Relaxed surfaces of Nd2Zn6PbGe2 (Amm2)

Miller indices refer to the conventional cell with roughly a = 4.2 Å, b = 13.4 Å, c = 7.8 Å. A slab's termination, or an adsorbate's site, needn't be the most stable one. Unless it was free, the lattice is the bulk crystal's, which may come from another functional.

A (011) slab (4 Ge, 4 Nd, 2 Pb and 12 Zn atoms), relaxed in r2SCAN with the first 8 atoms held:
22
Lattice="4.1536 0 0 0 7.7491 0 0 0 27.4704" pbc="T T F"
Zn 0 4.485 11.705
Zn 2.077 2.765 12.16
Nd 0 7.584 12.554
Ge 2.077 5.259 12.969
Pb 2.077 1.4 14.502
Nd 0 3.866 14.903
Zn 2.077 6.438 15.223
Zn 0 0.542 15.974
Pb 2.077 5.162 7.364
Nd 0 7.625 8.445
Zn 2.077 2.768 8.754
Zn 0 4.533 9.173
Zn 2.077 5.892 10.311
Ge 2.077 0.77 10.427
Zn 0 2.333 10.455
Ge 2.077 4.645 17.146
Zn 2.077 2.057 17.189
Zn 0 6.143 17.152
Zn 0 0.514 18.558
Zn 2.077 6.713 18.772
Nd 0 3.539 19.083
Ge 2.077 1.399 19.692

A (131) slab (8 Ge, 8 Nd, 4 Pb and 24 Zn atoms), relaxed in r2SCAN with the first 22 atoms held:
44
Lattice="8.7921 0 0 -1.5 8.711 0 0 0 25.7768" pbc="T T F"
Zn 3.874 1.759 10.593
Zn 0.99 4.042 10.722
Zn 5.254 4.115 10.754
Zn 3.352 5.694 10.779
Zn 5.966 6.879 11.043
Nd 7.437 1.736 11.188
Nd 0.422 7.517 11.316
Ge 7.541 4.869 11.597
Pb 3.577 8.249 11.577
Ge 1.675 1.879 12.018
Zn 3.339 3.785 12.35
Zn 5.837 4.077 13.426
Zn 2.952 6.36 13.555
Zn 7.216 6.433 13.588
Zn 5.314 8.012 13.612
Zn 0.637 0.487 13.876
Nd 0.608 4.055 14.021
Nd 3.884 1.125 14.15
Pb 7.039 1.856 14.41
Ge 0.711 7.188 14.43
Ge 3.638 4.197 14.851
Zn 5.301 6.103 15.184
Zn 3.285 1.728 7.929
Zn 1.167 3.282 7.889
Zn 7.971 1.881 8.046
Zn 0.625 8.326 8.064
Pb 1.705 5.883 8.237
Zn 3.752 4.194 8.519
Nd 3.921 8.185 8.48
Ge 5.592 2.526 8.608
Nd 7.371 5.028 8.6
Ge 6.99 8.188 8.953
Zn 1.331 1.478 9.602
Zn -0.944 5.924 16.221
Zn 4.593 8.594 16.285
Zn 1.932 0.133 16.401
Zn 0.105 1.833 16.432
Zn 2.511 2.758 16.617
Nd 2.504 6.42 16.822
Nd 5.855 3.462 16.925
Zn 7.032 8.257 17.319
Ge 4.069 0.869 17.405
Ge 5.52 6.461 17.68
Pb 0.335 4.107 17.902

A (102) slab (8 Ge, 8 Nd, 4 Pb and 24 Zn atoms), relaxed in r2SCAN with the first 22 atoms held:
44
Lattice="8.7921 0 0 -1.4054 8.679 0 0 0 25.6803" pbc="T T F"
Zn 0.927 1.09 10.604
Pb 6.577 7.728 10.784
Ge 5.117 2.058 11.246
Ge 1.213 5.38 11.246
Nd 6.975 4.596 11.553
Nd 3.422 7.62 11.553
Zn 3.412 4.009 11.652
Zn 2.83 1.385 12.156
Zn 7.358 1.368 12.233
Zn 0.915 3.015 12.156
Zn 0.174 7.482 12.233
Zn 6.352 7.463 13.447
Pb 4.615 5.422 13.627
Ge 8.043 3.074 14.089
Ge 1.749 8.431 14.089
Nd 5.013 2.291 14.397
Nd 1.46 5.315 14.397
Zn 1.45 1.704 14.495
Zn 7.744 0.709 14.999
Zn -0.538 7.758 14.999
Zn 7.004 5.176 15.077
Zn 3.99 7.742 15.077
Pb 1.104 1.297 7.642
Ge 6.986 4.411 8.241
Ge 3.237 7.601 8.241
Zn 2.711 3.185 8.346
Nd 6.739 1.303 8.806
Zn 5.337 6.27 8.786
Nd 0.209 6.861 8.806
Zn 3.448 0.837 9.423
Zn 0.275 3.537 9.423
Zn 4.862 3.771 9.367
Zn 2.945 5.402 9.367
Zn 4.313 5.067 16.252
Pb 2.59 3.043 16.974
Ge 6.093 0.749 17.065
Nd 8.231 3.003 17.083
Ge -0.235 6.134 17.065
Nd 1.649 8.605 17.083
Zn 6.663 7.829 17.208
Zn 5.276 3.057 17.701
Zn 2.174 5.696 17.701
Zn 6.272 5.309 17.795
Zn 4.238 7.04 17.795

A (010) slab (4 Ge, 4 Nd, 2 Pb and 12 Zn atoms), relaxed in r2SCAN with the first 9 atoms held:
22
Lattice="4.1536 0 0 0 7.8026 0 0 0 27.6535" pbc="T T F"
Ge 2.077 2.36 11.892
Nd 0 7.791 12.123
Zn 2.077 4.907 12.476
Zn 0 3.063 13.198
Zn 2.077 1.803 14.455
Zn 0 5.192 14.455
Pb 2.077 6.895 14.455
Zn 0 3.063 15.713
Zn 2.077 4.907 16.435
Pb 2.077 2.845 7.014
Zn 2.077 5.359 8.07
Zn 0 1.39 8.186
Zn 0 6.848 8.892
Zn 2.077 1.036 9.63
Nd 0 3.917 10.068
Ge 2.077 6.314 10.408
Nd 0 7.752 16.716
Ge 2.077 2.32 17.029
Nd 0 3.816 18.794
Ge 2.077 6.173 18.79
Zn 2.077 1.131 19.311
Zn 0 7.446 19.649

A (001) slab (6 Ge, 6 Nd, 3 Pb and 18 Zn atoms), relaxed in r2SCAN with the first 13 atoms held:
33
Lattice="4.1536 0 0 0 13.3908 0 0 0 26.7113" pbc="T T F"
Zn 2.077 0 11.149
Zn 0 6.695 11.661
Zn 2.077 4.716 11.946
Zn 2.077 8.675 11.946
Nd 0 2.333 12.964
Nd 0 11.058 12.964
Zn 0 5.438 13.79
Zn 0 7.953 13.79
Pb 2.077 0 13.859
Ge 2.077 4.132 14.493
Ge 2.077 9.258 14.493
Zn 2.077 6.695 15.05
Zn 0 0 15.563
Zn 0 0 7.761
Zn 2.077 1.488 8.15
Zn 2.077 11.903 8.15
Nd 0 4.247 9.337
Nd 0 9.143 9.337
Pb 2.077 6.695 9.664
Zn 0 1.224 9.987
Zn 0 12.167 9.987
Ge 2.077 2.56 10.642
Ge 2.077 10.831 10.642
Zn 2.077 1.985 15.846
Zn 2.077 11.405 15.846
Nd 0 4.423 16.874
Nd 0 8.968 16.874
Zn 0 1.349 17.69
Zn 0 12.042 17.69
Pb 2.077 6.695 17.98
Ge 2.077 2.56 18.332
Ge 2.077 10.831 18.332
Zn 2.077 0 18.442

A (140) slab (16 Ge, 16 Nd, 8 Pb and 48 Zn atoms), relaxed in r2SCAN with the first 28 atoms held:
88
Lattice="11.3603 0 0 5.359 14.6561 0 0 0 25.9459" pbc="T T F"
Zn 11.784 5.07 11.432
Zn 14.464 12.398 11.432
Zn 9.197 6.319 11.67
Zn 11.877 13.647 11.67
Zn 6.414 7.033 11.907
Zn 9.094 14.361 11.907
Ge 5.196 4.767 12.362
Ge 7.875 12.095 12.362
Nd 3.142 7.146 12.46
Nd 5.821 14.474 12.46
Zn 7.725 4.59 12.649
Zn 10.405 11.918 12.649
Pb 8.621 0.036 12.973
Zn 9.552 2.581 12.973
Pb 11.301 7.364 12.973
Zn 12.232 9.909 12.973
Zn 12.244 2.938 13.297
Zn 14.924 10.266 13.297
Nd 6.035 1.934 13.486
Nd 8.715 9.262 13.486
Ge 2.931 1.441 13.584
Ge 5.61 8.769 13.584
Zn 3.461 3.959 14.039
Zn 6.141 11.287 14.039
Zn 12.234 5.208 14.276
Zn 14.914 12.536 14.276
Zn 9.452 5.923 14.514
Zn 12.131 13.251 14.514
Pb 4.917 9.122 7.14
Zn 5.878 11.488 8.198
Ge 8.391 3.67 8.314
Ge 10.979 10.971 8.345
Nd 11.404 3.922 8.442
Nd 14.021 11.289 8.384
Zn 6.676 5.341 8.675
Zn 9.194 12.594 8.66
Zn 9.391 5.991 8.985
Zn 11.851 13.295 9.028
Zn 5.743 7.583 9.239
Zn 3.288 8.1 9.24
Zn 2.985 0.279 9.311
Zn 0.64 0.812 9.289
Ge 2.135 5.773 9.553
Ge 16.017 13.278 9.571
Pb 5.464 1.063 9.835
Nd 8.728 0.966 9.899
Nd 11.498 8.176 9.857
Pb 8.21 8.333 9.874
Zn 4.582 5.596 10.013
Zn 7.162 12.89 9.988
Zn 6.657 3.454 10.488
Zn 9.386 10.71 10.537
Zn 9.228 3.993 10.742
Zn 11.912 11.296 10.759
Nd 2.944 3.046 10.897
Nd 5.653 10.283 10.926
Ge 11.254 2.493 11.017
Ge 13.949 9.823 10.99
Ge 8.187 3.615 14.933
Nd 6.213 6.01 15.046
Ge 10.87 10.95 14.953
Nd 8.831 13.277 15.019
Zn 10.706 3.455 15.197
Zn 13.373 10.759 15.191
Zn 3.581 8.681 15.421
Zn 0.955 1.388 15.459
Zn 6.671 9.02 15.904
Zn 3.926 1.6 15.99
Pb 5.642 13.454 16.044
Nd 9.107 0.828 16.057
Pb 2.987 6.095 16.129
Nd 11.708 8.105 16.076
Ge 6.109 0.282 16.35
Ge 8.624 7.553 16.404
Zn 4.427 3.922 16.638
Zn 6.555 2.811 16.688
Zn 9.218 10.081 16.682
Zn 7.003 11.276 16.73
Zn 14.638 12.314 16.902
Zn 11.926 5.05 16.969
Zn 2.224 2.828 17.284
Zn 4.87 10.08 17.254
Nd 9.025 4.791 17.499
Ge 11.181 2.655 17.617
Ge 13.842 9.926 17.608
Nd 11.741 12.122 17.574
Zn 9.43 14.321 17.76
Pb 8.64 11.898 18.814

A (122) slab (8 Ge, 8 Nd, 4 Pb and 24 Zn atoms), relaxed in r2SCAN with the first 18 atoms held:
44
Lattice="7.7491 0 0 3.8209 10.6985 0 0 0 25.3613" pbc="T T F"
Zn 7.085 5.595 10.704
Ge 2.99 8.037 10.991
Zn 5.533 7.983 11.058
Nd 3.986 5.06 11.364
Zn 7.099 10.378 11.402
Pb 2.421 2.22 11.568
Zn 5.132 1.765 12.128
Zn 9.258 9.618 12.339
Zn 8.805 6.92 12.367
Ge 6.31 6.411 12.995
Nd 7.704 3.58 13.188
Zn 7.085 8.82 13.322
Ge 6.919 0.564 13.608
Zn 1.712 0.509 13.675
Zn 3.279 2.905 14.019
Nd 3.986 8.285 13.981
Pb 2.421 5.445 14.185
Zn 5.132 4.99 14.745
Ge 10.354 10.572 7.716
Nd 3.758 7.748 8.082
Ge 2.938 4.822 8.227
Zn 7.346 2.053 8.298
Pb 6.337 9.729 8.563
Zn 5.404 5.064 8.655
Zn 6.882 7.096 8.719
Nd 4.114 1.816 8.859
Zn 9.002 9.406 9.547
Zn 8.88 3.716 9.566
Zn 9.213 6.401 9.653
Ge 6.362 3.219 10.332
Nd 7.797 0.221 10.689
Zn 5.401 2.109 15.025
Zn 8.958 9.971 15.211
Ge 6.351 9.678 15.676
Nd 7.787 6.899 15.753
Zn 3.142 1.356 15.986
Zn 1.584 3.446 16.111
Ge 6.843 3.734 16.372
Nd 7.802 0.693 16.483
Zn 3.125 6.08 16.82
Zn 3.989 3.61 16.933
Zn 4.994 7.997 17.012
Zn 5.529 5.615 17.344
Pb 10.076 8.65 17.477

A (013) slab (8 Ge, 8 Nd, 4 Pb and 24 Zn atoms), relaxed in r2SCAN with the first 17 atoms held:
44
Lattice="4.1536 0 0 0 20.4615 0 0 0 25.9565" pbc="T T F"
Zn 0 10.263 11.507
Nd 0 15.938 11.767
Ge 2.077 8.848 11.947
Zn 0 12.732 11.986
Zn 2.077 2.59 12.112
Zn 0 4.587 12.209
Nd 0 0.056 12.656
Zn 2.077 6.476 12.866
Ge 2.077 13.88 12.925
Zn 2.077 11.257 12.983
Pb 2.077 18.057 13.09
Zn 0 2.947 14.06
Nd 0 8.621 14.32
Ge 2.077 1.531 14.5
Zn 0 5.415 14.539
Zn 2.077 15.735 14.665
Zn 0 17.732 14.763
Zn 2.077 0.866 7.851
Zn 0 17.393 8.983
Zn 0 19.936 9.11
Ge 2.077 16.09 9.227
Nd 0 2.525 9.443
Zn 0 12.138 9.621
Zn 2.077 10.722 9.841
Zn 2.077 13.739 10.215
Zn 2.077 18.466 10.202
Pb 2.077 4.91 10.261
Nd 0 7.329 10.44
Ge 2.077 0.557 10.521
Nd 0 13.207 15.274
Ge 2.077 6.54 15.416
Zn 2.077 19.639 15.403
Zn 2.077 3.86 15.851
Pb 2.077 10.773 16.002
Zn 0 16.056 16.647
Nd 0 1.414 16.94
Ge 2.077 14.739 17.024
Zn 0 18.696 17.09
Zn 2.077 8.159 17.334
Zn 0 9.377 17.361
Nd 0 5.848 17.641
Zn 2.077 17.237 17.62
Ge 2.077 19.764 17.958
Pb 2.077 3.507 18.642

A (111) slab (6 Ge, 6 Nd, 3 Pb and 18 Zn atoms), relaxed in r2SCAN with the first 11 atoms held:
33
Lattice="7.7491 0 0 3.8209 7.9184 0 0 0 25.4966" pbc="T T F"
Zn 5.533 5.338 11.341
Ge 2.99 5.412 11.296
Nd 7.704 0.479 11.896
Zn 8.805 3.903 12.226
Zn 7.099 7.486 12.458
Ge 6.31 3.215 12.65
Zn 9.258 6.458 13.091
Pb 2.421 1.91 13.454
Zn 5.132 1.295 13.832
Zn 7.085 5.38 13.755
Nd 3.986 4.657 14.2
Ge 2.747 3.323 7.741
Zn 5.254 3.162 8.089
Nd 3.792 6.003 8.425
Zn 1.122 1.771 8.756
Zn 6.777 5.024 8.756
Ge 6.421 1.045 8.928
Zn 9.17 4.406 9.558
Pb 6.432 7.506 9.656
Zn 7.167 3.099 10.269
Zn 9.09 7.151 10.286
Nd 4.02 2.368 10.722
Zn 5.53 7.485 14.815
Ge 10.729 7.62 14.8
Nd 7.769 2.686 15.454
Zn 9.069 5.692 15.691
Zn 3.123 1.761 16.128
Ge 6.313 5.345 16.233
Zn 5.593 0.936 16.721
Zn 7.446 7.393 16.827
Zn 5.003 3.341 16.938
Nd 3.883 6.758 17.436
Pb 2.315 3.937 17.62
